Relaxed structures from a DFT study of the D022 Al3Ti(112) / 2.4 O atoms per nm² / D022 Al3Ti(112) junction

They can include metastable forms and reference structures, such as a clean host or a free molecule. Learned potentials proposed many of the starting structures, and made any amorphous part.

One of the parted halves (45 Al, 2 O and 15 Ti atoms), relaxed in r2SCAN with the first 24 atoms held:
62
Lattice="7.4091 0 0 -2.9722 11.0895 0 0 0 34" pbc="T T F"
Al 5.143 0.425 24.911
Ti 2.425 1.349 24.911
Al -0.292 2.273 24.911
Al 4.4 3.197 24.911
Al 1.682 4.121 24.911
Ti -1.035 5.046 24.911
Al 3.657 5.97 24.911
Al 0.939 6.894 24.911
Al -1.778 7.818 24.911
Ti 2.913 8.742 24.911
Al 0.196 9.666 24.911
Al -2.521 10.59 24.911
Ti 6.873 0.555 27.198
Al 4.155 1.479 27.198
Al 1.438 2.404 27.198
Al 6.13 3.328 27.198
Ti 3.412 4.252 27.198
Al 0.695 5.176 27.198
Al 5.387 6.1 27.198
Al 2.669 7.024 27.198
Ti -0.048 7.948 27.198
Al 4.644 8.872 27.198
Al 1.926 9.797 27.198
Al -0.791 10.721 27.198
O 2.811 10.854 16.963
O 2.173 7.729 17.116
Al 4.718 0.99 17.9
Al 2.056 1.806 17.928
Al -1.424 5.555 17.907
Al 3.236 6.409 17.917
Al 2.552 9.31 17.895
Ti 7.366 0.078 18.052
Al 6.6 2.867 18.112
Ti 3.931 3.758 18.116
Al 1.282 4.609 18.078
Ti 0.521 7.482 18.124
Al -2.123 8.351 18.057
Al -0.329 10.196 18.146
Al 6.346 1.108 20.313
Al 3.669 2.014 20.301
Ti 0.949 2.93 20.308
Al 0.207 5.714 20.318
Ti 4.882 6.635 20.298
Al 4.141 9.388 20.28
Ti 1.431 10.296 20.283
Al 1.67 0.168 20.359
Al 5.618 3.882 20.351
Al 2.897 4.805 20.361
Al 2.179 7.534 20.377
Al -0.573 8.491 20.379
Al 3.415 0.293 22.608
Al 0.684 1.219 22.624
Ti 5.386 2.136 22.621
Al 2.674 3.067 22.611
Al -0.054 3.995 22.611
Al 4.637 4.915 22.63
Ti 1.924 5.843 22.636
Al -0.783 6.768 22.623
Al 3.904 7.689 22.617
Al 1.182 8.608 22.628
Ti -1.539 9.544 22.638
Al 3.167 10.456 22.602

One of the parted halves (45 Al, 1 O and 15 Ti atoms), relaxed in r2SCAN with the first 24 atoms held:
61
Lattice="7.4091 0 0 -2.9722 11.0895 0 0 0 34" pbc="T T F"
Ti 3.45 0.272 6.5
Al 0.732 1.196 6.5
Al 5.424 2.12 6.5
Al 2.707 3.045 6.5
Ti -0.011 3.969 6.5
Al 4.681 4.893 6.5
Al 1.964 5.817 6.5
Al -0.754 6.741 6.5
Ti 3.938 7.665 6.5
Al 1.221 8.589 6.5
Al -1.497 9.513 6.5
Al 3.195 10.438 6.5
Al 5.18 0.403 8.786
Al 2.463 1.327 8.786
Al -0.255 2.251 8.786
Ti 4.437 3.175 8.786
Al 1.72 4.099 8.786
Al -0.998 5.023 8.786
Al 3.694 5.947 8.786
Ti 0.976 6.871 8.786
Al -1.741 7.796 8.786
Al 2.951 8.72 8.786
Al 0.233 9.644 8.786
Ti -2.484 10.568 8.786
Al 6.916 0.533 11.082
Al 4.19 1.455 11.091
Ti 1.483 2.377 11.072
Al 6.171 3.31 11.075
Al 3.456 4.223 11.08
Al 0.727 5.155 11.068
Ti 5.424 6.072 11.067
Al 2.712 7.008 11.064
Al -0.009 7.926 11.089
Al 4.679 8.851 11.085
Ti 1.968 9.782 11.079
Al -0.745 10.701 11.079
Al 0.512 3.427 13.33
Al 4.446 7.114 13.334
Al 1.731 8.043 13.349
Al 1.244 0.666 13.358
Ti 5.93 1.603 13.384
Al 3.22 2.527 13.412
Al 5.177 4.367 13.373
Ti 2.456 5.297 13.36
Al -0.259 6.197 13.37
Ti -1.017 8.983 13.411
Al 3.682 9.906 13.388
Al 0.999 10.813 13.376
Ti 2.995 0.775 15.634
Al 0.271 1.782 15.604
Al 2.134 3.607 15.642
Ti -0.507 4.463 15.564
Al -1.311 7.23 15.637
Ti 3.427 8.177 15.569
Al 0.758 9.078 15.591
Al 4.172 5.431 15.669
Al 4.853 2.735 15.846
Al 1.387 6.393 15.755
Al -2.116 10.153 15.766
Al 2.644 10.954 15.779
O 4.557 1.112 16.698

One of the parted halves (45 Al, 1 O and 15 Ti atoms), relaxed in r2SCAN with the first 24 atoms held:
61
Lattice="7.4091 0 0 -2.9722 11.0895 0 0 0 34" pbc="T T F"
Al 5.143 0.425 24.911
Ti 2.425 1.349 24.911
Al -0.292 2.273 24.911
Al 4.4 3.197 24.911
Al 1.682 4.121 24.911
Ti -1.035 5.046 24.911
Al 3.657 5.97 24.911
Al 0.939 6.894 24.911
Al -1.778 7.818 24.911
Ti 2.913 8.742 24.911
Al 0.196 9.666 24.911
Al -2.521 10.59 24.911
Ti 6.873 0.555 27.198
Al 4.155 1.479 27.198
Al 1.438 2.404 27.198
Al 6.13 3.328 27.198
Ti 3.412 4.252 27.198
Al 0.695 5.176 27.198
Al 5.387 6.1 27.198
Al 2.669 7.024 27.198
Ti -0.048 7.948 27.198
Al 4.644 8.872 27.198
Al 1.926 9.797 27.198
Al -0.791 10.721 27.198
O 5.606 4.015 17.13
Al 2.05 1.811 17.911
Al 6.67 2.7 17.937
Al -1.338 5.604 17.904
Al 2.521 9.212 17.937
Al 1.307 4.698 18.043
Al -2.205 8.363 18.016
Ti 7.362 0.066 18.125
Al 4.736 0.89 18.068
Ti 3.968 3.789 18.123
Al 3.12 6.525 18.121
Ti 0.468 7.465 18.124
Al -0.304 10.171 18.056
Al 1.68 0.168 20.322
Al 3.667 2.014 20.311
Ti 0.939 2.939 20.26
Al 0.208 5.704 20.314
Ti 4.901 6.6 20.268
Al 4.152 9.406 20.309
Ti 1.43 10.315 20.317
Al 6.356 1.106 20.367
Al 5.641 3.838 20.37
Al 2.896 4.799 20.383
Al 2.158 7.564 20.357
Al -0.571 8.498 20.356
Al 3.405 0.301 22.61
Al 0.692 1.217 22.621
Ti 5.382 2.143 22.633
Al 2.676 3.071 22.617
Al -0.044 3.986 22.61
Al 4.645 4.91 22.625
Ti 1.923 5.845 22.638
Al -0.783 6.76 22.617
Al 3.905 7.685 22.603
Al 1.177 8.612 22.632
Ti -1.534 9.537 22.627
Al 3.164 10.46 22.619

One of the parted halves (45 Al, 2 O and 15 Ti atoms), relaxed in r2SCAN with the first 24 atoms held:
62
Lattice="7.4091 0 0 -2.9722 11.0895 0 0 0 34" pbc="T T F"
Ti 3.45 0.272 6.5
Al 0.732 1.196 6.5
Al 5.424 2.12 6.5
Al 2.707 3.045 6.5
Ti -0.011 3.969 6.5
Al 4.681 4.893 6.5
Al 1.964 5.817 6.5
Al -0.754 6.741 6.5
Ti 3.938 7.665 6.5
Al 1.221 8.589 6.5
Al -1.497 9.513 6.5
Al 3.195 10.438 6.5
Al 5.18 0.403 8.786
Al 2.463 1.327 8.786
Al -0.255 2.251 8.786
Ti 4.437 3.175 8.786
Al 1.72 4.099 8.786
Al -0.998 5.023 8.786
Al 3.694 5.947 8.786
Ti 0.976 6.871 8.786
Al -1.741 7.796 8.786
Al 2.951 8.72 8.786
Al 0.233 9.644 8.786
Ti -2.484 10.568 8.786
Al 6.903 0.544 11.094
Al 4.186 1.461 11.085
Ti 1.485 2.38 11.057
Al 6.17 3.312 11.069
Al 3.455 4.235 11.083
Al 0.728 5.156 11.082
Ti 5.432 6.083 11.067
Al 2.719 7.002 11.068
Al -0.006 7.93 11.095
Al 4.673 8.859 11.085
Ti 1.969 9.775 11.063
Al -0.747 10.702 11.067
Al 1.234 0.691 13.307
Al 0.506 3.438 13.3
Al 5.174 4.386 13.322
Al 4.47 7.119 13.341
Al 1.737 8.049 13.344
Al 1.009 10.817 13.326
Al 3.198 2.527 13.385
Ti 2.477 5.29 13.414
Al -0.257 6.216 13.401
Ti -0.999 9.021 13.416
Al 3.691 9.916 13.399
Ti 5.927 1.612 13.467
Ti 2.866 0.715 15.586
Al 0.241 1.739 15.635
Al 2.067 3.597 15.613
Ti -0.579 4.396 15.589
Ti 3.415 8.124 15.582
Al 0.758 9.058 15.583
Al -1.344 7.311 15.668
Al 2.564 10.894 15.687
Al 4.727 2.576 15.812
Al 4.123 5.502 15.75
Al 1.348 6.358 15.81
Al -2.182 9.958 15.813
O 1.236 0.461 16.572
O 5.172 4.18 16.563

One of the parted halves (45 Al and 15 Ti atoms), relaxed in r2SCAN with the first 24 atoms held:
60
Lattice="7.4091 0 0 -2.9722 11.0895 0 0 0 34" pbc="T T F"
Al 5.143 0.425 24.911
Ti 2.425 1.349 24.911
Al -0.292 2.273 24.911
Al 4.4 3.197 24.911
Al 1.682 4.121 24.911
Ti -1.035 5.046 24.911
Al 3.657 5.97 24.911
Al 0.939 6.894 24.911
Al -1.778 7.818 24.911
Ti 2.913 8.742 24.911
Al 0.196 9.666 24.911
Al -2.521 10.59 24.911
Ti 6.873 0.555 27.198
Al 4.155 1.479 27.198
Al 1.438 2.404 27.198
Al 6.13 3.328 27.198
Ti 3.412 4.252 27.198
Al 0.695 5.176 27.198
Al 5.387 6.1 27.198
Al 2.669 7.024 27.198
Ti -0.048 7.948 27.198
Al 4.644 8.872 27.198
Al 1.926 9.797 27.198
Al -0.791 10.721 27.198
Al 2.017 1.779 17.944
Al -1.44 5.472 17.946
Al 2.508 9.169 17.946
Ti 7.349 0.042 18.127
Al 4.694 0.958 18.054
Al 6.607 2.749 18.053
Ti 3.888 3.737 18.127
Al 1.235 4.654 18.052
Al 3.146 6.446 18.054
Ti 0.428 7.435 18.127
Al -2.226 8.351 18.053
Al -0.315 10.143 18.054
Al 1.675 0.159 20.323
Al 3.657 2.015 20.322
Ti 0.945 2.925 20.301
Al 5.624 3.854 20.323
Al 0.198 5.711 20.322
Ti 4.894 6.621 20.299
Al 2.163 7.551 20.323
Al 4.147 9.408 20.322
Ti 1.433 10.317 20.299
Al 6.357 1.1 20.364
Al 2.896 4.797 20.364
Al -0.564 8.493 20.364
Al 3.409 0.296 22.609
Al 0.691 1.213 22.622
Ti 5.383 2.144 22.629
Al 2.673 3.068 22.622
Al -0.051 3.992 22.61
Al 4.64 4.91 22.622
Ti 1.923 5.841 22.629
Al -0.788 6.764 22.622
Al 3.897 7.689 22.609
Al 1.179 8.606 22.622
Ti -1.538 9.537 22.629
Al 3.161 10.461 22.622

One of the parted halves (45 Al, 1 O and 15 Ti atoms, net moment 1.6 μB), relaxed in r2SCAN with the first 24 atoms held:
61
Lattice="7.4091 0 0 -2.9722 11.0895 0 0 0 34" pbc="T T F"
Ti 3.45 0.272 6.5
Al 0.732 1.196 6.5
Al 5.424 2.12 6.5
Al 2.707 3.045 6.5
Ti -0.011 3.969 6.5
Al 4.681 4.893 6.5
Al 1.964 5.817 6.5
Al -0.754 6.741 6.5
Ti 3.938 7.665 6.5
Al 1.221 8.589 6.5
Al -1.497 9.513 6.5
Al 3.195 10.438 6.5
Al 5.18 0.403 8.786
Al 2.463 1.327 8.786
Al -0.255 2.251 8.786
Ti 4.437 3.175 8.786
Al 1.72 4.099 8.786
Al -0.998 5.023 8.786
Al 3.694 5.947 8.786
Ti 0.976 6.871 8.786
Al -1.741 7.796 8.786
Al 2.951 8.72 8.786
Al 0.233 9.644 8.786
Ti -2.484 10.568 8.786
Al 6.914 0.532 11.081
Al 4.189 1.454 11.089
Ti 1.482 2.376 11.071
Al 6.17 3.308 11.073
Al 3.455 4.222 11.079
Al 0.726 5.153 11.066
Ti 5.422 6.071 11.066
Al 2.71 7.006 11.062
Al -0.011 7.925 11.088
Al 4.677 8.85 11.083
Ti 1.966 9.781 11.077
Al -0.747 10.7 11.078
Al 0.509 3.425 13.328
Al 4.442 7.112 13.333
Al 1.727 8.041 13.346
Al 1.241 0.664 13.356
Ti 5.927 1.6 13.383
Al 3.218 2.526 13.41
Al 5.175 4.364 13.368
Ti 2.454 5.295 13.358
Al -0.261 6.194 13.367
Ti -1.021 8.98 13.411
Al 3.678 9.905 13.384
Al 0.995 10.811 13.376
Ti 2.991 0.775 15.635
Al 0.267 1.781 15.604
Al 2.132 3.607 15.64
Ti -0.51 4.461 15.563
Al -1.313 7.225 15.635
Ti 3.424 8.176 15.571
Al 0.753 9.077 15.591
Al 4.172 5.426 15.663
Al 1.379 6.394 15.747
Al 4.849 2.734 15.842
Al -2.122 10.156 15.756
Al 2.639 10.954 15.777
O 4.553 1.112 16.698
